Relaxed structures: P21/m HfSe3(001) on Ia-3 Gd2O3(110)

4 cells of HfSe3(001) on 1 of Gd2O3(110), with [120] along [1-1-1]; the film is strained by +1.8% and −0.3% in the plane and −0.2% along its normal. The learned potential PET-MAD placed the film on the substrate, for up to three pairs of terminations. DFT then relaxed up to 6 Å on each side of the interface, with the rest of the substrate held and the rest of the film rigid, and the same atoms of each slab alone.

The interface (40 Gd, 24 Hf, 60 O and 72 Se atoms), relaxed in r2SCAN+rVV10:
196
Lattice="9.281 0 0 -3.0936 8.7502 0 0 0 60.48" pbc="T T F"
O 3.855 2.333 7.925
O 0.876 4.303 7.86
Gd 4.344 0.209 8.059
O 6.716 5.975 8.091
O 2.48 7.079 8.139
Gd 1.564 2.264 8.234
Gd 4.66 6.597 8.248
O -0.645 2.017 8.431
Gd -1.237 4.229 8.395
O 2.286 0.023 8.46
Gd 1.751 5.41 9.553
O 5.322 0.85 9.841
O 4.087 5.288 9.83
Gd -1.749 7.345 9.843
O 5.312 7.934 9.767
Gd 4.469 3.035 9.934
O 2.132 3.162 10.134
O 6.683 3.417 10.065
O -0.466 5.474 10.078
Gd 7.563 1.28 10.165
O -0.739 8.64 11.478
O 2.097 6.539 11.557
Gd 4.433 6.73 11.603
O -0.471 2.337 11.735
Gd 4.632 0 11.828
Gd -1.538 4.38 11.817
O 6.663 6.421 11.877
Gd 1.75 2.035 12.043
O 6.93 0.077 12.135
O 4.095 2.215 12.051
Gd -1.353 7.519 13.416
O 6.676 3.268 13.488
O 4.104 5.64 13.501
O -0.489 5.319 13.582
Gd 7.928 1.368 13.654
O 2.084 3.5 13.726
Gd 1.741 5.743 13.654
O 0.856 0.821 13.82
O 0.856 7.937 13.807
Gd 4.447 3.418 13.892
O 3.95 8.743 15.229
Gd 7.54 4.512 15.311
O -2.355 6.801 15.324
O 3.833 1.873 15.454
Gd 1.547 2.188 15.549
Gd 4.641 6.563 15.549
O -0.739 2.502 15.643
O 2.355 6.324 15.774
Gd 1.741 8.613 15.786
O 5.331 4.383 15.868
Gd 7.928 0.957 17.206
O 2.238 3.554 17.277
O -0.856 5.189 17.29
O 1.01 0.875 17.371
Gd 4.447 3.007 17.443
Gd -1.741 7.382 17.443
O 0.489 7.807 17.515
O 5.699 1.107 17.609
O 5.177 7.485 17.596
Gd 1.353 5.606 17.681
O 5.448 4.3 19.018
O 8.271 2.14 19.113
Gd 1.353 2.325 19.1
O 2.605 6.7 19.243
Gd 4.641 0 19.338
Gd -1.547 4.375 19.338
O 3.582 2.05 19.432
Gd 4.835 6.426 19.575
O -2.083 6.61 19.562
O 0.739 4.45 19.657
Gd 4.847 3.158 20.993
O 1.007 1.25 21.073
O 0.472 7.633 21.051
O 5.703 0.94 21.154
Gd 7.923 1.376 21.219
Gd 1.754 5.736 21.224
O 5.178 7.881 21.291
O 7.063 3.588 21.404
O 3.958 5.207 21.387
Gd -1.767 7.792 21.441
O 3.805 2.386 22.849
O 0.895 4.342 22.833
Gd 4.441 0.103 22.871
O 6.912 6.273 23.062
Gd 1.531 2.166 23.153
Gd 4.594 6.581 23.2
O 2.328 6.855 23.203
O 8.521 1.946 23.346
Gd -1.363 4.253 23.45
O -0.864 8.734 23.481
O 4.032 5.111 24.731
Gd 1.751 5.226 24.72
O 5.355 0.816 24.779
O 5.4 8.01 24.824
Gd 4.4 2.965 24.907
Gd -1.763 7.366 24.881
O 6.649 3.317 24.991
Gd 7.42 1.199 25.094
O 2.116 3.043 25.13
O -0.413 5.662 25.087
Se 8.477 2.104 27.844
Se 6.735 6.227 27.842
Se 2.265 6.469 27.785
Se -0.822 8.689 27.776
Se 3.666 1.843 27.864
Se 0.576 4.079 27.892
Se 5.375 4.303 27.851
Se 3.668 8.434 27.887
Hf 1.412 1.992 29.422
Hf 7.607 4.172 29.421
Hf 4.503 6.349 29.414
Hf 1.418 8.518 29.41
Se 6.053 1.978 30.408
Se 2.963 4.166 30.409
Se -0.134 6.354 30.405
Se 6.058 8.54 30.407
Se 2.963 0.877 31.36
Se -0.137 3.065 31.377
Se 6.055 5.263 31.373
Se 2.955 7.44 31.37
Hf 7.6 0.883 32.357
Hf 4.506 3.071 32.357
Hf 1.412 5.259 32.357
Hf -1.681 7.446 32.357
Se 5.412 0.973 33.944
Se 2.319 3.161 33.944
Se -0.775 5.348 33.944
Se 5.412 7.536 33.944
Se 0.499 0.772 33.976
Se 6.686 2.959 33.976
Se 3.592 5.147 33.976
Se 0.499 7.334 33.976
Se 7.4 0.702 37.228
Se 3.051 0.894 37.19
Se 4.306 2.889 37.228
Se -0.042 3.082 37.19
Se 1.213 5.077 37.228
Se 6.145 5.27 37.19
Se -1.881 7.265 37.228
Se 3.051 7.457 37.19
Hf 5.215 0.787 38.816
Hf 2.121 2.975 38.816
Hf -0.972 5.162 38.816
Hf 5.215 7.35 38.816
Se 0.575 0.791 39.8
Se 6.762 2.978 39.8
Se 3.668 5.166 39.8
Se 0.575 7.353 39.8
Se 3.667 1.881 40.764
Se 0.574 4.068 40.764
Se 6.761 6.256 40.764
Se 3.667 8.443 40.764
Hf 8.308 1.885 41.752
Hf 5.214 4.073 41.752
Hf 2.121 6.26 41.752
Hf -0.973 8.448 41.752
Se 6.12 1.975 43.339
Se 3.027 4.162 43.339
Se -0.067 6.35 43.339
Se 6.12 8.537 43.339
Se 1.207 1.773 43.372
Se 7.394 3.961 43.372
Se 4.301 6.148 43.372
Se 1.207 8.336 43.372
Se 8.108 1.704 46.624
Se 3.76 1.896 46.586
Se 5.015 3.891 46.624
Se 0.666 4.084 46.586
Se 1.921 6.079 46.624
Se 6.853 6.271 46.586
Se -1.173 8.266 46.624
Se 3.76 8.459 46.586
Hf 5.923 1.789 48.212
Hf 2.829 3.977 48.212
Hf -0.264 6.164 48.212
Hf 5.923 8.352 48.212
Se 1.286 1.789 49.201
Se 7.473 3.976 49.201
Se 4.38 6.164 49.201
Se 1.286 8.351 49.201
Se 7.47 0.692 50.159
Se 4.376 2.879 50.159
Se 1.282 5.067 50.159
Se -1.811 7.254 50.159
Hf 2.836 0.695 51.159
Hf -0.258 2.883 51.159
Hf 5.929 5.07 51.159
Hf 2.836 7.258 51.159
Se 0.62 0.805 52.732
Se 6.807 2.993 52.732
Se 3.714 5.18 52.732
Se 0.62 7.368 52.732
Se 5.034 0.568 52.773
Se 1.94 2.755 52.773
Se -1.153 4.943 52.773
Se 5.034 7.13 52.773

The strained slab of P21/m HfSe3(001) alone (24 Hf and 72 Se atoms), relaxed in r2SCAN+rVV10:
96
Lattice="9.281 0 0 -3.0936 8.7502 0 0 0 38.4" pbc="T T F"
Se 8.458 2.105 6.708
Se 5.363 4.29 6.712
Se 2.27 6.479 6.709
Se -0.824 8.666 6.711
Se 3.61 1.852 6.752
Se 0.517 4.041 6.754
Se 6.704 6.227 6.752
Se 3.612 8.416 6.755
Hf 1.385 1.966 8.325
Hf 7.573 4.153 8.325
Hf 4.479 6.341 8.326
Hf 1.385 8.528 8.325
Se 6.031 1.969 9.325
Se 2.937 4.156 9.325
Se -0.156 6.344 9.325
Se 6.031 8.531 9.326
Se 2.933 0.871 10.283
Se -0.16 3.058 10.284
Se 6.028 5.246 10.284
Se 2.933 7.433 10.284
Hf 7.575 0.872 11.275
Hf 4.481 3.06 11.275
Hf 1.388 5.247 11.275
Hf -1.706 7.435 11.275
Se 0.474 0.76 12.894
Se 5.387 0.962 12.862
Se 6.661 2.948 12.894
Se 2.294 3.149 12.862
Se 3.567 5.135 12.894
Se -0.8 5.337 12.862
Se 0.474 7.323 12.894
Se 5.387 7.524 12.862
Se 7.375 0.691 16.147
Se 3.027 0.883 16.108
Se 4.282 2.878 16.147
Se -0.067 3.071 16.108
Se 1.188 5.066 16.147
Se 6.12 5.258 16.108
Se -1.906 7.253 16.147
Se 3.027 7.446 16.108
Hf 5.19 0.776 17.734
Hf 2.096 2.964 17.734
Hf -0.997 5.151 17.734
Hf 5.19 7.339 17.734
Se 0.55 0.779 18.718
Se 6.737 2.967 18.718
Se 3.644 5.154 18.718
Se 0.55 7.342 18.718
Se 3.643 1.869 19.683
Se 0.549 4.057 19.683
Se 6.736 6.244 19.683
Se 3.642 8.432 19.683
Hf 8.283 1.874 20.671
Hf 5.189 4.061 20.671
Hf 2.096 6.249 20.671
Hf -0.998 8.436 20.671
Se 1.182 1.762 22.29
Se 6.096 1.964 22.258
Se 7.369 3.95 22.29
Se 3.002 4.151 22.258
Se 4.276 6.137 22.29
Se -0.092 6.339 22.258
Se 1.182 8.325 22.29
Se 6.096 8.526 22.258
Se 8.084 1.692 25.542
Se 3.735 1.885 25.504
Se 4.99 3.88 25.542
Se 0.641 4.072 25.504
Se 1.896 6.067 25.542
Se 6.829 6.26 25.504
Se -1.198 8.255 25.542
Se 3.735 8.447 25.504
Hf 5.898 1.778 27.13
Hf 2.805 3.965 27.13
Hf -0.289 6.153 27.13
Hf 5.898 8.34 27.13
Se 1.261 1.777 28.119
Se 7.449 3.965 28.119
Se 4.355 6.153 28.119
Se 1.261 8.34 28.119
Se 7.445 0.68 29.078
Se 4.351 2.868 29.078
Se 1.258 5.056 29.078
Se -1.836 7.243 29.078
Hf 2.811 0.684 30.077
Hf -0.283 2.872 30.077
Hf 5.904 5.059 30.077
Hf 2.811 7.247 30.077
Se 5.009 0.556 31.692
Se 0.595 0.794 31.65
Se 1.916 2.744 31.692
Se 6.783 2.982 31.65
Se -1.178 4.931 31.692
Se 3.689 5.169 31.65
Se 5.009 7.119 31.692
Se 0.595 7.357 31.65

The interface (40 Gd, 24 Hf, 60 O and 72 Se atoms), relaxed in r2SCAN+rVV10:
196
Lattice="9.281 0 0 -3.0936 8.7502 0 0 0 60.48" pbc="T T F"
O 5.227 0.868 7.912
Gd 1.771 5.185 7.984
O 3.972 5.198 8.03
O 5.501 8.121 7.951
O -0.416 5.6 8.142
Gd 4.447 2.975 8.178
Gd -1.784 7.336 8.182
Gd 7.387 1.198 8.334
O 2.098 3.131 8.256
O 6.569 3.303 8.318
Gd 4.451 6.703 9.531
O -0.764 8.646 9.51
O 2.084 6.516 9.652
O -0.491 2.303 9.803
Gd -1.507 4.33 9.768
Gd 1.518 8.736 9.832
O 6.686 6.398 9.939
Gd 1.705 2.024 10.112
O 6.862 0.111 10.177
O 4.056 2.179 10.179
Gd -1.333 7.495 11.534
O 6.68 3.291 11.575
O 4.108 5.671 11.552
Gd 7.919 1.392 11.74
O -0.475 5.331 11.664
Gd 1.743 5.739 11.749
O 2.074 3.516 11.811
O 0.865 0.794 11.912
O 0.834 7.917 11.897
Gd 4.456 3.443 11.971
Gd 7.54 4.512 13.342
O 3.95 8.743 13.261
O -2.355 6.801 13.355
O 3.833 1.873 13.486
Gd 1.547 2.188 13.58
Gd 4.641 6.563 13.58
O -0.739 2.502 13.674
O 2.355 6.324 13.805
Gd 1.741 8.613 13.818
O 5.331 4.383 13.899
Gd 7.928 0.957 15.237
O 2.238 3.554 15.308
O -0.856 5.189 15.321
O 1.01 0.875 15.403
Gd 4.447 3.007 15.475
Gd -1.741 7.382 15.475
O 0.489 7.807 15.546
O 5.699 1.107 15.641
O 5.177 7.485 15.628
Gd 1.353 5.606 15.712
O 5.448 4.3 17.05
O 8.271 2.14 17.144
Gd 1.353 2.325 17.131
O 2.605 6.7 17.274
Gd 4.641 0 17.369
Gd -1.547 4.375 17.369
O 3.582 2.05 17.463
Gd 4.835 6.426 17.607
O -2.083 6.61 17.594
O 0.739 4.45 17.688
Gd 4.835 3.144 19.026
O 1.01 1.265 19.11
O 0.489 7.643 19.097
O 5.699 0.943 19.192
Gd 7.928 1.368 19.263
Gd 1.741 5.743 19.263
O 5.177 7.875 19.335
O 7.043 3.562 19.417
O 3.95 5.196 19.43
Gd -1.741 7.794 19.501
O 0.846 4.371 20.831
Gd 4.439 0.144 20.918
O 3.836 2.423 20.925
Gd 1.549 2.176 21.142
O 6.927 6.251 21.087
Gd 4.646 6.577 21.149
O 2.358 6.89 21.231
O 8.543 1.946 21.398
Gd -1.337 4.232 21.37
O -0.872 8.745 21.482
Gd 1.775 5.365 22.811
O 5.365 0.849 22.883
O 4.096 5.268 22.94
O 5.308 7.926 22.934
Gd 4.479 3.042 23.052
Gd -1.764 7.376 23.141
O 2.123 3.115 23.164
O 6.731 3.443 23.175
O -0.482 5.474 23.229
Gd 7.608 1.257 23.42
O 2.356 0.025 24.542
O 2.099 6.609 24.605
Gd 4.408 6.765 24.659
Gd 4.682 0.036 24.824
O -0.353 2.461 24.832
Gd -1.494 4.411 24.808
O 6.528 6.179 24.939
Gd 1.854 2.039 25.025
O 4.076 2.263 25.1
O 6.879 0.074 25.212
Se 6.861 3.239 27.742
Se 3.8 5.454 27.731
Se 0.685 1.07 27.814
Se 2.389 3.526 27.8
Se -0.666 5.694 27.772
Se 0.673 7.638 27.767
Se 5.495 7.879 27.817
Se 5.503 1.319 27.853
Hf 7.743 1.202 29.376
Hf 4.653 3.398 29.359
Hf 1.561 5.595 29.361
Hf -1.557 7.763 29.367
Se 3.102 1.208 30.353
Se 0.009 3.4 30.354
Se 6.196 5.582 30.35
Se 3.103 7.772 30.356
Se 0.012 0.113 31.329
Se 6.195 2.312 31.322
Se 3.102 4.493 31.309
Se 0.01 6.675 31.313
Hf 4.65 0.117 32.305
Hf 1.556 2.305 32.305
Hf -1.537 4.493 32.305
Hf 4.65 6.68 32.305
Se 6.83 0.006 33.924
Se 2.463 0.207 33.892
Se 3.736 2.193 33.924
Se -0.631 2.395 33.892
Se 0.643 4.381 33.924
Se 5.556 4.582 33.892
Se 6.83 6.568 33.924
Se 2.462 6.77 33.892
Se 0.102 0.129 37.138
Se 6.289 2.316 37.138
Se 3.195 4.504 37.138
Se 0.102 6.691 37.138
Se 1.357 2.123 37.176
Se 7.544 4.311 37.176
Se 4.45 6.499 37.176
Se 1.357 8.686 37.176
Hf 2.265 0.021 38.764
Hf 8.452 2.209 38.764
Hf 5.359 4.396 38.764
Hf 2.265 6.584 38.764
Se 6.906 0.025 39.748
Se 3.812 2.212 39.748
Se 0.719 4.4 39.748
Se 6.906 6.587 39.748
Se 0.718 1.115 40.712
Se 6.905 3.302 40.712
Se 3.811 5.49 40.712
Se 0.718 7.677 40.712
Hf 5.358 1.119 41.7
Hf 2.265 3.307 41.7
Hf -0.829 5.494 41.7
Hf 5.358 7.682 41.7
Se 7.538 1.007 43.319
Se 3.171 1.209 43.287
Se 4.445 3.195 43.319
Se 0.077 3.396 43.287
Se 1.351 5.382 43.319
Se 6.264 5.584 43.287
Se -1.743 7.57 43.319
Se 3.171 7.771 43.287
Se 0.81 1.13 46.533
Se 6.997 3.318 46.533
Se 3.904 5.505 46.533
Se 0.81 7.693 46.533
Se 5.159 0.938 46.572
Se 2.065 3.125 46.572
Se -1.029 5.313 46.572
Se 5.159 7.5 46.572
Hf 2.973 1.023 48.159
Hf -0.12 3.211 48.159
Hf 6.067 5.398 48.159
Hf 2.973 7.586 48.159
Se 7.617 1.023 49.148
Se 4.524 3.21 49.148
Se 1.43 5.398 49.148
Se -1.664 7.585 49.148
Se 1.426 2.113 50.107
Se 7.614 4.301 50.107
Se 4.52 6.488 50.107
Se 1.426 8.676 50.107
Hf 6.073 2.117 51.106
Hf 2.98 4.304 51.106
Hf -0.114 6.492 51.106
Hf 6.073 8.68 51.106
Se 6.951 0.039 52.68
Se 8.272 1.989 52.721
Se 3.858 2.227 52.68
Se 5.178 4.177 52.721
Se 0.764 4.414 52.68
Se 2.084 6.364 52.721
Se -2.329 6.602 52.68
Se -1.009 8.552 52.721
